Relaxed structures: Cmcm HfGe2(010) on Fm-3m TiC(100)

5 cells of HfGe2(010) on 8 of TiC(100), with [201] along [001]; the film is strained by +3.7% and +2.4% in the plane and −2.3% along its normal. The learned potential PET-MAD placed the film on the substrate, for up to three pairs of terminations. DFT then relaxed up to 6 Å on each side of the interface, with the rest of the substrate held and the rest of the film rigid, and the same atoms of each slab alone.

The interface (48 C, 40 Ge, 20 Hf and 48 Ti atoms), relaxed in r2SCAN+rVV10:
156
Lattice="6.1178 6.1178 0 -6.1178 6.1178 0 0 0 38.4" pbc="T T F"
C -0.001 0 6.515
C -3.06 3.059 6.515
C -0.001 3.059 6.515
C 3.058 3.059 6.515
C -3.06 6.118 6.515
C -0.001 6.118 6.515
C 3.058 6.118 6.515
C -0.001 9.177 6.515
Ti -1.531 1.53 6.616
Ti 1.528 1.53 6.616
Ti -4.59 4.589 6.616
Ti -1.531 4.589 6.616
Ti 1.528 4.589 6.616
Ti 4.587 4.589 6.616
Ti -1.531 7.648 6.616
Ti 1.528 7.648 6.616
Ti -0.001 0.002 8.705
C 1.528 1.529 8.689
Ti -3.06 3.061 8.705
Ti -0.001 3.061 8.705
Ti 3.058 3.061 8.705
C -1.531 4.588 8.689
C 1.528 4.588 8.689
C 4.587 4.588 8.689
Ti -3.06 6.12 8.705
Ti -0.001 6.12 8.705
Ti 3.058 6.12 8.705
C -1.531 7.647 8.689
C 1.528 7.647 8.689
C 4.587 7.647 8.689
Ti -0.001 9.178 8.705
C 1.528 10.706 8.689
C 0 -0.001 10.842
Ti -1.53 1.532 10.85
Ti 1.528 1.532 10.85
C -3.059 3.058 10.842
C 0 3.058 10.842
C 3.059 3.058 10.842
Ti -4.589 4.591 10.85
Ti -1.53 4.591 10.85
Ti 1.528 4.591 10.85
Ti 4.587 4.591 10.85
C -3.059 6.117 10.842
C 0 6.117 10.842
C 3.058 6.117 10.842
Ti -1.53 7.65 10.85
Ti 1.528 7.649 10.85
C 0 9.176 10.842
C -1.529 1.53 13.027
Ti 0.002 3.054 12.983
C -4.588 4.589 13.034
C -1.537 4.581 13.015
C 1.53 4.589 12.979
C 4.597 4.597 13.015
Ti -6.106 6.113 13.002
Ti -3.063 6.107 13
Ti -0.006 6.119 12.981
Ti 3.057 6.124 12.983
C -4.58 7.64 13.015
C -1.529 7.648 13.025
C 1.521 7.656 13.015
Ti -3.053 9.177 12.981
Ti 0.004 9.189 13
Ti 3.048 9.182 13.002
Ti -1.529 1.529 15.101
C 0.007 3.027 15.14
Ti -1.553 4.555 15.145
Ti 1.53 4.589 15.066
Ti 4.614 4.622 15.145
C -0.03 6.11 15.139
C 3.054 6.15 15.141
Ti -4.553 7.622 15.143
Ti -1.528 7.647 15.101
Ti 1.496 7.673 15.144
C -3.027 9.185 15.138
Ti -4.587 4.588 15.186
C -6.102 6.127 15.221
C -3.047 6.103 15.223
C -0.01 9.191 15.224
C 3.045 9.168 15.221
Ti 3.089 3.144 17.144
C 1.531 4.588 17.115
Ti -0.027 6.031 17.146
Ti 0.093 3.028 17.153
Ti 2.97 6.148 17.154
Ti 0.024 0.056 17.319
Ti -2.997 6.099 17.322
Ti 3.04 9.121 17.319
Ti -0.06 9.196 17.326
C -1.492 4.477 17.426
C 4.556 4.699 17.426
C 1.421 7.607 17.424
C -4.476 7.686 17.421
C -4.586 4.588 17.534
C -1.526 1.529 17.621
C -1.53 7.647 17.629
Ge 1.536 4.585 19.102
Hf -1.069 3.506 19.634
Hf 4.144 5.663 19.633
Hf 0.415 7.15 19.637
Hf -3.448 8.14 19.635
Hf -4.578 4.587 19.719
Ge 0.27 0.97 20.129
Ge 2.811 8.202 20.131
Ge -2.136 5.873 20.195
Ge -0.898 9.416 20.2
Ge 3.276 3.953 21.796
Ge -0.192 5.218 21.798
Ge -1.517 1.526 21.944
Ge -4.009 6.425 21.971
Ge 0.977 8.865 21.973
Hf 0.91 2.747 22.611
Hf -2.7 3.995 22.595
Hf 2.175 6.423 22.611
Hf -1.516 7.644 22.596
Hf -0.331 11.294 22.596
Ge 0.32 0.915 24.716
Ge -0.904 3.361 24.708
Ge -4.575 4.585 24.708
Ge 1.543 4.586 24.716
Ge -2.128 5.81 24.716
Ge 3.99 5.809 24.708
Ge 0.32 7.032 24.708
Ge -3.351 8.256 24.708
Ge 2.767 8.257 24.716
Ge -0.904 9.48 24.716
Hf -1.518 1.526 26.846
Hf 3.376 3.973 26.846
Hf -0.294 5.197 26.846
Hf -3.965 6.42 26.846
Hf 0.929 8.867 26.846
Ge 0.929 2.749 27.487
Ge -2.741 3.973 27.487
Ge 2.153 6.42 27.487
Ge -1.518 7.644 27.487
Ge -0.294 11.314 27.487
Ge -0.909 3.362 29.403
Ge -4.58 4.586 29.403
Ge 3.985 5.809 29.403
Ge 0.314 7.033 29.403
Ge -3.356 8.256 29.403
Hf 0.314 0.917 29.663
Hf 1.537 4.588 29.663
Hf -2.133 5.812 29.663
Hf 2.761 8.259 29.663
Hf -0.91 9.482 29.663
Ge -1.521 1.536 31.912
Ge 0.934 2.759 31.945
Ge -2.737 3.982 31.945
Ge 3.373 3.983 31.912
Ge -0.298 5.206 31.912
Ge -3.969 6.43 31.912
Ge 2.157 6.429 31.945
Ge -1.513 7.653 31.945
Ge 0.926 8.877 31.912
Ge -0.29 11.324 31.945

The strained slab of Cmcm HfGe2(010) alone (40 Ge and 20 Hf atoms), relaxed in r2SCAN+rVV10:
60
Lattice="6.1178 6.1178 0 -6.1178 6.1178 0 0 0 25.6" pbc="T T F"
Ge 0.365 0.903 6.641
Ge 1.589 4.573 6.642
Ge -2.082 5.797 6.641
Ge 2.812 8.244 6.643
Ge -0.858 9.467 6.64
Hf -0.86 3.35 6.827
Hf -4.531 4.573 6.827
Hf 4.034 5.796 6.827
Hf 0.363 7.02 6.827
Hf -3.307 8.244 6.826
Ge -1.495 1.52 8.837
Ge 3.399 3.968 8.837
Ge -0.272 5.191 8.838
Ge -3.942 6.415 8.837
Ge 0.952 8.862 8.837
Hf 0.952 2.743 9.556
Hf -2.719 3.966 9.556
Hf 2.175 6.414 9.556
Hf -1.495 7.638 9.556
Hf -0.272 11.308 9.556
Ge 0.341 0.909 11.669
Ge -0.882 3.355 11.662
Ge -4.553 4.579 11.662
Ge 1.565 4.58 11.669
Ge -2.106 5.804 11.669
Ge 4.012 5.802 11.662
Ge 0.341 7.026 11.662
Ge -3.329 8.25 11.662
Ge 2.788 8.251 11.669
Ge -0.882 9.474 11.669
Hf -1.496 1.52 13.8
Hf 3.398 3.967 13.8
Hf -0.273 5.191 13.8
Hf -3.943 6.414 13.8
Hf 0.951 8.861 13.8
Ge 0.951 2.743 14.441
Ge -2.72 3.967 14.441
Ge 2.175 6.414 14.441
Ge -1.496 7.637 14.441
Ge -0.272 11.308 14.441
Ge -0.887 3.356 16.357
Ge -4.558 4.58 16.357
Ge 4.007 5.803 16.357
Ge 0.336 7.027 16.357
Ge -3.335 8.25 16.357
Hf 0.336 0.911 16.617
Hf 1.559 4.582 16.617
Hf -2.112 5.805 16.617
Hf 2.783 8.252 16.617
Hf -0.888 9.476 16.617
Ge -1.5 1.53 18.866
Ge 0.956 2.753 18.899
Ge -2.715 3.976 18.899
Ge 3.395 3.977 18.866
Ge -0.276 5.2 18.866
Ge -3.947 6.424 18.866
Ge 2.179 6.423 18.899
Ge -1.492 7.647 18.899
Ge 0.947 8.871 18.866
Ge -0.268 11.317 18.899

The interface (48 C, 40 Ge, 20 Hf and 48 Ti atoms), relaxed in r2SCAN+rVV10:
156
Lattice="6.1178 6.1178 0 -6.1178 6.1178 0 0 0 38.4" pbc="T T F"
C -0.001 0 6.595
C -3.06 3.059 6.595
C -0.001 3.059 6.595
C 3.058 3.059 6.595
C -3.06 6.118 6.595
C -0.001 6.118 6.595
C 3.058 6.118 6.595
C -0.001 9.177 6.595
Ti -1.531 1.53 6.695
Ti 1.528 1.53 6.695
Ti -4.59 4.589 6.695
Ti -1.531 4.589 6.695
Ti 1.528 4.589 6.695
Ti 4.587 4.589 6.695
Ti -1.531 7.648 6.695
Ti 1.528 7.648 6.695
Ti -0.001 0.002 8.784
C 1.528 1.529 8.768
Ti -3.06 3.061 8.784
Ti -0.001 3.061 8.784
Ti 3.058 3.061 8.784
C -1.531 4.588 8.768
C 1.528 4.588 8.768
C 4.587 4.588 8.768
Ti -3.06 6.12 8.784
Ti -0.001 6.12 8.784
Ti 3.058 6.12 8.784
C -1.531 7.647 8.768
C 1.528 7.647 8.768
C 4.587 7.647 8.768
Ti -0.001 9.178 8.784
C 1.528 10.706 8.768
C 0 -0.001 10.921
Ti -1.53 1.532 10.929
Ti 1.528 1.532 10.929
C -3.059 3.058 10.921
C 0 3.058 10.921
C 3.059 3.058 10.921
Ti -4.589 4.591 10.929
Ti -1.53 4.591 10.929
Ti 1.528 4.591 10.929
Ti 4.587 4.591 10.929
C -3.059 6.117 10.921
C 0 6.117 10.921
C 3.058 6.117 10.921
Ti -1.53 7.65 10.929
Ti 1.528 7.649 10.929
C 0 9.176 10.921
Ti -0.001 0.001 13.069
C -1.528 1.533 13.098
Ti -3.06 3.06 13.077
Ti -0.002 3.056 13.069
Ti 3.058 3.06 13.067
C -1.534 4.592 13.097
C 1.525 4.586 13.098
C 4.585 4.592 13.098
Ti -3.057 6.117 13.069
Ti -0.001 6.119 13.069
Ti 3.055 6.12 13.068
C -4.587 7.645 13.098
C 1.532 7.646 13.098
C -1.527 7.652 13.098
Ti 0 9.181 13.069
C 1.526 10.704 13.098
Ti -1.534 1.539 15.211
C -0.006 3.058 15.243
C 3.058 3.059 15.246
Ti -1.539 4.585 15.21
Ti 1.511 4.583 15.198
Ti 4.581 4.608 15.199
C -3.059 6.113 15.244
C 3.057 6.124 15.244
Ti -4.583 7.628 15.199
Ti -1.513 7.654 15.198
Ti 1.537 7.652 15.21
C 0.004 9.178 15.244
Ti 1.532 10.697 15.211
C -0.001 0 15.257
C -3.06 3.059 15.276
C -0.001 6.118 15.253
Ti -0.001 0.001 17.328
Ti -0.009 3.033 17.289
Ti 3.058 3.059 17.257
Ti -3.032 6.108 17.291
Ti -0.001 6.117 17.325
Ti 3.03 6.128 17.29
Ti 0.006 9.203 17.289
Ti -3.059 3.06 17.405
C -1.51 1.536 17.503
C 1.514 4.547 17.488
C -1.534 4.61 17.495
C 4.544 4.602 17.496
C -4.546 7.635 17.496
C 1.533 7.626 17.5
C -1.516 7.69 17.488
C 1.508 10.701 17.504
Ge 1.205 3.97 19.493
Ge 3.951 4.903 19.496
Ge -3.961 7.334 19.496
Ge -1.214 8.267 19.493
Ge -1.233 2.394 19.652
Ge -2.403 4.899 19.674
Ge 2.389 7.341 19.668
Ge 1.221 9.845 19.653
Ge -0.006 6.117 19.973
Ge 6.113 6.119 19.973
Hf 3.055 3.059 21.425
Hf -0.68 4.322 21.893
Hf -4.323 5.447 21.883
Hf 4.313 6.787 21.881
Hf 0.669 7.914 21.892
Ge 0.644 1.879 22.399
Ge 1.869 5.466 22.409
Ge -1.879 6.77 22.41
Ge 3.054 9.176 22.377
Ge -0.654 10.356 22.399
Ge -1.229 2.447 24.212
Ge 3.665 4.894 24.212
Ge -0.006 6.118 24.212
Ge -3.676 7.341 24.212
Ge 1.218 9.789 24.212
Hf 1.218 3.671 24.854
Hf -2.453 4.895 24.854
Hf 6.112 6.118 24.854
Hf 2.441 7.342 24.854
Hf -1.229 8.565 24.854
Ge 0.607 1.835 26.992
Ge 3.054 3.057 26.984
Ge -0.617 4.281 26.984
Ge -4.287 5.505 26.984
Ge 1.83 5.506 26.992
Ge -1.84 6.729 26.992
Ge 4.278 6.728 26.984
Ge 0.607 7.952 26.984
Ge 3.054 9.176 26.992
Ge -0.617 10.4 26.992
Hf -1.232 2.442 29.098
Hf 3.663 4.889 29.098
Hf -0.008 6.113 29.098
Hf -3.679 7.336 29.098
Hf 1.215 9.783 29.098
Ge 1.216 3.668 29.797
Ge -2.455 4.891 29.797
Ge 6.11 6.115 29.797
Ge 2.439 7.338 29.797
Ge -1.231 8.562 29.797
Hf 0.607 1.834 31.752
Hf 1.831 5.505 31.752
Hf -1.84 6.728 31.752
Hf 3.054 9.175 31.752
Hf -0.616 10.399 31.752
Ge -0.613 4.28 31.946
Ge -4.284 5.503 31.946
Ge 4.281 6.727 31.946
Ge 0.61 7.95 31.946
Ge -3.06 9.174 31.946

The strained slab of Cmcm HfGe2(010) alone (40 Ge and 20 Hf atoms), relaxed in r2SCAN+rVV10:
60
Lattice="6.1178 6.1178 0 -6.1178 6.1178 0 0 0 25.6" pbc="T T F"
Ge -1.249 2.419 6.715
Ge 1.2 3.643 6.679
Ge -2.471 4.867 6.681
Ge 3.646 4.868 6.717
Ge -0.025 6.09 6.712
Ge 6.093 6.092 6.676
Ge -3.694 7.317 6.716
Ge 2.423 7.314 6.681
Ge -1.25 8.539 6.68
Ge 1.199 9.763 6.713
Hf -0.637 4.255 8.937
Hf -4.307 5.479 8.936
Hf 4.257 6.702 8.938
Hf 0.587 7.926 8.936
Hf -3.084 9.15 8.939
Ge 0.587 1.808 9.218
Ge 1.81 5.479 9.22
Ge -1.86 6.703 9.22
Ge 3.034 9.15 9.22
Ge -0.636 10.374 9.218
Ge -1.248 2.42 11.174
Ge 3.646 4.867 11.174
Ge -0.025 6.09 11.174
Ge -3.695 7.314 11.174
Ge 1.199 9.761 11.174
Hf 1.199 3.644 11.815
Hf -2.472 4.867 11.815
Hf 2.422 7.314 11.815
Hf -1.248 8.538 11.815
Hf -0.025 12.209 11.815
Ge -0.636 4.253 13.945
Ge -4.306 5.477 13.945
Ge 4.258 6.7 13.945
Ge 0.588 7.924 13.945
Ge -3.083 9.148 13.945
Ge 0.588 1.807 13.953
Ge 1.811 5.478 13.953
Ge -1.859 6.702 13.953
Ge 3.035 9.149 13.953
Ge -0.636 10.372 13.953
Hf -1.251 2.414 16.059
Hf 3.643 4.861 16.059
Hf -0.027 6.085 16.059
Hf -3.698 7.309 16.059
Hf 1.196 9.756 16.059
Ge 1.197 3.64 16.759
Ge -2.474 4.864 16.759
Ge 2.42 7.311 16.759
Ge -1.25 8.534 16.759
Ge -0.027 12.205 16.759
Hf 0.588 1.806 18.713
Hf 1.812 5.477 18.713
Hf -1.859 6.701 18.713
Hf 3.035 9.148 18.713
Hf -0.636 10.371 18.713
Ge -0.633 4.252 18.907
Ge -4.303 5.476 18.907
Ge 4.262 6.699 18.907
Ge 0.591 7.923 18.907
Ge -3.08 9.146 18.907
